Relaxed structures from a DFT study of the aqueous equilibrium [TeO(OH)5]⁻ ⇌ [TeO2(OH)4]²⁻ + H⁺

They can include metastable forms and fragments. Learned potentials proposed many of the starting structures.

A dissolved species (4 O and 1 Te atoms, charge -2, singlet), relaxed in B3LYP-D4 in a continuum of water:
5
pbc="F F F"
Te 0 0 0.001
O -0.858 1.517 -0.649
O -0.55 -0.326 1.746
O 1.84 0.269 -0.03
O -0.432 -1.459 -1.068

A dissolved species (4 H, 6 O and 1 Te atoms, charge -2, singlet), relaxed in B3LYP-D4 in a continuum of water:
11
pbc="F F F"
Te 0.004 0.079 -0.133
O 1.941 0.655 0.194
O 0.062 0.964 -1.783
O -1.929 -0.454 -0.542
O -0.658 1.816 0.724
O -0.055 -0.809 1.526
O 0.665 -1.665 -0.978
H 2.208 0.278 1.049
H -2.238 -1.001 0.2
H -0.784 1.633 1.67
H 0.784 -1.496 -1.927

A dissolved species (2 H, 5 O and 1 Te atoms, charge -2, singlet), relaxed in B3LYP-D4 in a continuum of water:
8
pbc="F F F"
Te -0.086 -0.041 -0.159
O -0.931 -0.417 -1.769
O -0.096 -1.259 1.25
O 0.811 1.568 0.119
O -1.873 0.787 0.466
O 1.607 -0.907 -0.968
H 2.316 -0.869 -0.304
H -1.748 1.138 1.364

A dissolved species (4 H, 6 O and 1 Te atoms, charge -2, singlet), relaxed in B3LYP-D4 in a continuum of water:
11
pbc="F F F"
Te 0.017 0.131 -0.278
O 1.921 0.779 0.103
O 0.124 0.924 -1.967
O -1.882 -0.483 -0.734
O -0.729 1.89 0.455
O -0.092 -0.671 1.427
O 0.767 -1.594 -1.085
H 2.148 0.479 1
H -2.215 -0.972 0.036
H -0.885 1.759 1.406
H 0.826 -2.242 -0.363

A dissolved species with 12 outer waters (28 H, 18 O and 1 Te atoms, charge -2, singlet), relaxed in B3LYP-D4 in a continuum of water:
47
pbc="F F F"
Te -0.018 -0.196 0.082
O 1.646 0.751 0.693
O 0.133 0.562 -1.646
O -1.67 -1.163 -0.553
O -1.248 1.282 0.66
O -0.156 -1.038 1.794
O 1.162 -1.708 -0.566
H 1.572 1.735 0.587
H -2.037 -1.7 0.183
H -0.879 1.809 1.41
H 1.444 -2.258 0.193
O -2.891 2.333 -1.317
H -2.34 1.973 -0.584
H -2.708 1.724 -2.063
O -0.022 3.222 -1.772
H 0.077 2.227 -1.722
H -0.984 3.34 -1.683
O 1.923 -0.115 -3.526
H 1.312 0.153 -2.788
H 1.747 -1.071 -3.603
O -1.907 -2.294 -3.029
H -1.867 -1.931 -2.112
H -0.974 -2.545 -3.196
O 0.539 0.445 3.891
H 0.213 -0.102 3.118
H 1.508 0.352 3.806
O -0.217 2.773 2.767
H -0.874 3.218 3.323
H 0.089 1.974 3.281
O 3.146 -0.214 2.778
H 2.657 0.178 2.015
H 2.9 -1.159 2.722
O 1.868 -2.69 2.112
H 1.047 -2.113 2.091
H 1.603 -3.516 2.542
O -2.307 -2.557 1.89
H -1.491 -1.981 1.977
H -3.004 -2.083 2.366
O -1.887 0.603 -3.375
H -1.127 0.574 -2.727
H -2.103 -0.344 -3.476
O 1.386 3.498 0.581
H 0.775 3.436 1.344
H 0.812 3.513 -0.223
O 0.885 -2.771 -3.049
H 0.992 -2.47 -2.11
H 1.275 -3.656 -3.086

A dissolved species with 12 outer waters (28 H, 18 O and 1 Te atoms, charge -2, singlet), relaxed in B3LYP-D4 in a continuum of water:
47
pbc="F F F"
Te 0.353 -0.723 0.217
O 2.248 -0.034 0.06
O -0.092 0.308 -1.295
O -1.56 -1.347 0.306
O -0.123 0.854 1.401
O 0.804 -1.73 1.782
O 0.798 -2.268 -0.997
H 2.801 -0.451 0.757
H -1.711 -1.818 1.155
H -0.016 0.577 2.327
H 0.982 -3.065 -0.45
O -1.62 5.083 2.476
H -0.723 5.441 2.547
H -1.55 4.364 1.799
O -2.882 -2.462 -1.84
H -2.338 -2.125 -1.092
H -3.558 -1.759 -1.954
O 3.376 -1.391 2.325
H 2.392 -1.552 2.254
H 3.476 -0.747 3.042
O 0.498 3 -1.292
H 0.293 2.031 -1.303
H 1.327 3.036 -0.765
O -1.51 3.077 0.61
H -0.835 3.276 -0.083
H -1.128 2.262 1.015
O 1.408 0.476 -3.499
H 0.872 0.382 -2.661
H 1.872 1.32 -3.395
O 2.796 2.625 0.262
H 2.631 2.886 1.18
H 2.587 1.656 0.233
O -4.631 -0.242 -1.98
H -5.202 -0.263 -1.197
H -3.901 0.391 -1.75
O -2.527 1.391 -1.532
H -2.476 2.032 -0.796
H -1.663 0.9 -1.451
O -1.461 -2.554 2.912
H -1.475 -3.521 2.858
H -0.55 -2.292 2.599
O 1.271 -4.249 1.015
H 1.141 -3.35 1.424
H 2.221 -4.425 1.09
O 2.786 -1.887 -2.902
H 2.448 -1.024 -3.228
H 2.147 -2.091 -2.182

A dissolved species with 12 outer waters (24 H, 16 O and 1 Te atoms, charge -2, singlet), relaxed in B3LYP-D4 in a continuum of water:
41
pbc="F F F"
Te -0.796 0.102 -0.915
O -1.651 1.461 -1.828
O -1.818 -0.392 0.56
O 0.884 0.667 -0.34
O -0.569 -1.384 -2.003
O -0.341 -2.269 3.881
H -0.567 -2.597 2.97
H 0.627 -2.299 3.926
O 2.423 1.749 -2.3
H 2.74 1.02 -2.854
H 1.891 1.312 -1.586
O 0.838 -3.274 -0.529
H 0.342 -2.669 -1.131
H 1.561 -2.696 -0.187
O 2.678 -1.354 0.25
H 2.848 -1.196 1.206
H 2.046 -0.637 0.005
O 3.03 -0.556 2.915
H 2.361 0.166 2.773
H 2.641 -1.132 3.589
O -4.313 0.73 0.696
H -3.413 0.327 0.636
H -4.665 0.416 1.542
O -1.949 -1.35 -4.358
H -1.46 -1.362 -3.498
H -2.077 -2.284 -4.58
O 0.08 5.526 -2.327
H -0.197 6.087 -3.066
H 0.087 4.607 -2.699
O -1.155 -2.961 1.386
H -0.419 -3.168 0.761
H -1.455 -2.069 1.09
O 1.218 1.389 2.299
H 1.095 1.186 1.341
H 0.372 1.074 2.7
O -1.177 0.308 3.142
H -1.422 0.106 2.207
H -0.883 -0.561 3.498
O 0.12 2.968 -3.314
H -0.541 2.437 -2.806
H 0.982 2.572 -3.051

A dissolved species with 12 outer waters (24 H, 16 O and 1 Te atoms, charge -2, singlet), relaxed in B3LYP-D4 in a continuum of water:
41
pbc="F F F"
Te -0.223 0.503 -0.202
O -0.957 2.203 -0.335
O -0.372 -0.098 1.553
O 1.563 0.559 -0.703
O -1.147 -0.652 -1.325
O -0.937 2.887 -2.989
H -0.97 2.726 -2.012
H -1.301 2.049 -3.364
O 1.843 -1.165 2.847
H 1.073 -0.755 2.387
H 1.575 -2.101 2.971
O -1.473 -2.553 2.169
H -1.122 -1.657 1.952
H -0.69 -3.042 2.503
O -1.83 0.377 -3.74
H -2.795 0.318 -3.806
H -1.607 -0.019 -2.857
O 1.557 -3.891 0.111
H 0.649 -3.652 -0.198
H 2.069 -3.046 0.09
O -0.37 1.693 3.603
H -0.369 1.043 2.856
H 0.454 1.516 4.081
O -1.07 -3.262 -0.516
H -1.321 -3.127 0.426
H -1.077 -2.341 -0.875
O 3.005 -1.531 0.323
H 2.514 -0.8 -0.125
H 2.751 -1.41 1.267
O 0.964 -3.831 2.76
H 1.233 -3.988 1.815
H 1.194 -4.633 3.252
O -2.491 5.053 -3.632
H -1.873 5.727 -3.951
H -1.92 4.277 -3.407
O 1.822 2.177 -2.977
H 0.895 2.485 -3.073
H 1.786 1.601 -2.18
O -0.271 3.855 1.788
H -0.496 3.311 0.998
H -0.268 3.193 2.513
